Relaxed point defects in NbC (Fm-3m)

Each is one defect in a periodic cell, named by the atoms that it adds and removes. Nearby atoms may have rearranged, and its site needn't be the most stable one. Unless it was free, the lattice is the bulk crystal's, which may come from another functional.

Y in place of one Nb atom (C27Nb26Y), relaxed in r2SCAN:
54
Lattice="6.7226 0 -6.7226 -6.7226 -6.7226 0 0 6.7226 -6.7226" pbc="T T T"
Nb -2.255 0.002 -11.186
C 2.248 2.246 -11.199
Nb 4.484 2.244 -11.203
Nb 0.003 2.262 -11.184
Nb 2.248 4.482 -11.202
C 4.483 4.481 -11.199
C 0.004 0.002 -11.111
Nb -2.237 -2.238 -8.961
C 0.005 -2.236 -8.96
Nb -4.458 0.002 -8.981
C -2.234 0.002 -8.96
C 2.243 0.002 -8.959
Nb -2.238 2.243 -8.962
C 0.005 2.241 -8.959
Nb 2.248 2.245 -8.963
C 4.483 2.247 -8.966
Nb 0.003 4.467 -8.979
C 2.249 4.481 -8.965
Nb 0.004 0.002 -8.942
Nb -2.255 -4.462 -6.721
C 0.005 -4.387 -6.721
Nb -4.458 -2.257 -6.721
C -2.234 -2.236 -6.721
Nb 0.004 -2.218 -6.721
C 2.243 -2.236 -6.721
Y -6.717 0.003 -6.721
C -4.385 0.002 -6.721
Nb -2.216 0.002 -6.721
C 0.006 0.003 -6.72
Nb 2.226 0.002 -6.721
C 4.396 0.002 -6.721
C -2.233 2.241 -6.721
Nb 0.004 2.224 -6.721
C 2.243 2.241 -6.721
Nb -4.457 2.263 -6.721
C 0.005 4.393 -6.721
Nb -2.254 4.467 -6.721
Nb -4.474 -4.477 -4.478
C -2.239 -4.475 -4.476
Nb -6.719 -2.257 -4.463
C -4.474 -2.241 -4.477
Nb -2.238 -2.238 -4.481
C 0.005 -2.236 -4.482
Nb -4.458 0.002 -4.461
C -2.234 0.002 -4.482
Nb 0.004 0.002 -4.499
C 2.243 0.002 -4.482
C 0.005 2.241 -4.482
Nb -6.719 -4.461 -2.258
Nb -2.254 0.002 -2.256
C 0.004 0.002 -2.33
C -4.475 -4.476 -2.242
Nb -4.476 -2.24 -2.24
C -2.24 -2.242 -2.243
